Relaxed structures: Pb(001) on Ta2C(01−12) (anti-CdI2 structure)

The metal film is strained to fit the substrate, and the learned potential PET-MAD placed it. DFT then relaxed the substrate's upper half and the film's two nearest planes, with the rest of the film rigid.

The strained film alone (36 Pb atoms), relaxed in r2SCAN+rVV10:
36
Lattice="3.1028 7.2948 0 -12.4113 7.2948 0 0 0 28.6841" pbc="T T F"
Pb -1.398 3.415 15.597
Pb -3.807 5.836 15.599
Pb -8.978 5.91 15.592
Pb 1.436 5.875 15.599
Pb -11.385 8.285 15.599
Pb -6.18 8.303 15.601
Pb -0.97 8.329 15.595
Pb -3.382 10.707 15.592
Pb -8.577 10.768 15.605
Pb 1.219 3.428 17.842
Pb -6.371 5.869 17.843
Pb -1.186 5.872 17.829
Pb -3.597 8.29 17.848
Pb -5.998 10.756 17.835
Pb -1.517 0.998 17.863
Pb -3.957 3.43 17.866
Pb -8.768 8.314 17.851
Pb -8.41 13.155 17.877
Pb -1.358 3.436 20.463
Pb -8.943 5.868 20.463
Pb -3.771 5.868 20.463
Pb 1.4 5.868 20.463
Pb -11.356 8.299 20.463
Pb -6.184 8.299 20.463
Pb -1.013 8.3 20.463
Pb -8.598 10.731 20.463
Pb -3.426 10.731 20.463
Pb -1.53 1.005 22.94
Pb -3.944 3.436 22.94
Pb 1.228 3.436 22.94
Pb -6.357 5.868 22.94
Pb -1.185 5.868 22.94
Pb -8.77 8.299 22.94
Pb -3.599 8.299 22.94
Pb -6.012 10.731 22.94
Pb -8.425 13.163 22.94

The substrate's slab alone (25 C and 50 Ta atoms), relaxed in r2SCAN+rVV10:
75
Lattice="3.1028 7.2948 0 -12.4113 7.2948 0 0 0 28.6841" pbc="T T F"
Ta -7.756 5.422 5.5
Ta -4.653 5.422 5.5
Ta -1.55 5.422 5.5
Ta 1.553 5.422 5.5
Ta -7.756 12.717 5.5
C -6.204 3.929 5.597
C -3.102 3.929 5.597
C 0.001 3.929 5.597
C -9.307 11.224 5.597
C -6.204 11.224 5.597
Ta -1.55 2.494 6.101
Ta -10.858 9.789 6.101
Ta -7.756 9.789 6.101
Ta -4.653 9.789 6.101
Ta -1.55 9.789 6.101
Ta 0.001 0.162 7.157
Ta -9.308 7.457 7.157
Ta -6.205 7.457 7.157
Ta -3.102 7.457 7.157
Ta 0.001 7.457 7.157
C -7.756 5.945 7.527
C -4.653 5.945 7.527
C -1.551 5.945 7.527
C 1.552 5.945 7.527
C -7.756 13.24 7.527
Ta -6.205 4.449 7.847
Ta -3.102 4.449 7.847
Ta 0.001 4.449 7.847
Ta -9.308 11.744 7.847
Ta -6.205 11.744 7.847
Ta -1.551 2.131 8.99
Ta -10.86 9.426 8.99
Ta -7.757 9.426 8.99
Ta -4.654 9.426 8.99
Ta -1.551 9.426 8.99
C 0 0.624 9.308
C -9.308 7.919 9.308
C -6.206 7.919 9.308
C -3.103 7.919 9.308
C 0 7.919 9.308
Ta -10.86 6.418 9.62
Ta -7.757 6.418 9.62
Ta -4.654 6.418 9.62
Ta -1.551 6.418 9.62
Ta 1.551 6.418 9.62
Ta -6.209 4.1 10.766
Ta -3.107 4.1 10.766
Ta -0.004 4.1 10.766
Ta -9.312 11.395 10.766
Ta -6.209 11.395 10.766
C -1.554 2.602 11.085
C -10.862 9.897 11.085
C -7.759 9.897 11.085
C -4.657 9.897 11.085
C -1.554 9.897 11.085
Ta -0.001 1.089 11.457
Ta -9.309 8.384 11.457
Ta -6.207 8.384 11.457
Ta -3.104 8.384 11.457
Ta -0.001 8.384 11.457
Ta -7.761 6.053 12.512
Ta -4.658 6.053 12.512
Ta -1.556 6.053 12.512
Ta 1.547 6.053 12.512
Ta -7.761 13.348 12.512
C -6.21 4.618 13.013
C -3.107 4.618 13.013
C -0.004 4.618 13.013
C -9.312 11.913 13.013
C -6.21 11.913 13.013
Ta -4.658 3.125 13.11
Ta -1.555 3.125 13.11
Ta -10.863 10.42 13.11
Ta -7.761 10.42 13.11
Ta -4.658 10.42 13.11

The strained film alone (36 Pb atoms), relaxed in r2SCAN+rVV10:
36
Lattice="3.1028 7.2948 0 -12.4113 7.2948 0 0 0 28.6841" pbc="T T F"
Pb -6.716 4.18 15.311
Pb -1.544 4.18 15.311
Pb -9.129 6.612 15.311
Pb -3.958 6.612 15.311
Pb 1.214 6.611 15.311
Pb -11.542 9.043 15.311
Pb -6.371 9.043 15.311
Pb -1.199 9.043 15.311
Pb -8.784 11.475 15.311
Pb -1.717 1.748 17.575
Pb -4.13 4.18 17.575
Pb 1.041 4.18 17.575
Pb -6.543 6.612 17.575
Pb -1.372 6.612 17.575
Pb -8.957 9.043 17.575
Pb -3.785 9.043 17.575
Pb -6.199 11.475 17.575
Pb -8.612 13.906 17.575
Pb -6.716 4.183 20.175
Pb -1.544 4.183 20.175
Pb -9.129 6.615 20.175
Pb -3.958 6.615 20.175
Pb 1.214 6.615 20.175
Pb -11.542 9.046 20.175
Pb -6.371 9.046 20.175
Pb -1.2 9.046 20.175
Pb -8.784 11.478 20.175
Pb -1.717 1.751 22.652
Pb -4.13 4.183 22.652
Pb 1.041 4.183 22.652
Pb -6.543 6.615 22.652
Pb -1.372 6.614 22.652
Pb -8.957 9.046 22.652
Pb -3.785 9.046 22.652
Pb -6.199 11.478 22.652
Pb -8.612 13.909 22.652
